Relaxed crystal structures

HgIn2Te2 (P21/m), relaxed in r2SCAN+rVV10:
{"group": "P2_1/m", "cell": {"a": 6.159, "b": 4.251, "c": 11.544, "beta": 94.18}, "sites": [["Hg", "2e", 0.2003, 0.25, 0.0392], ["In", "2e", 0.738, 0.25, 0.3929], ["In", "2e", 0.7892, 0.25, 0.7873], ["Te", "2e", 0.2378, 0.25, 0.4047], ["Te", "2e", 0.2904, 0.25, 0.788]]}

HgIn2Te2 (R-3m), relaxed in r2SCAN+rVV10:
{"group": "R-3m", "cell": {"a": 4.271, "c": 35.022}, "sites": [["Hg", "3a", 0, 0, 0], ["In", "6c", 0, 0, 0.0782], ["Te", "6c", 0, 0, 0.2148]]}
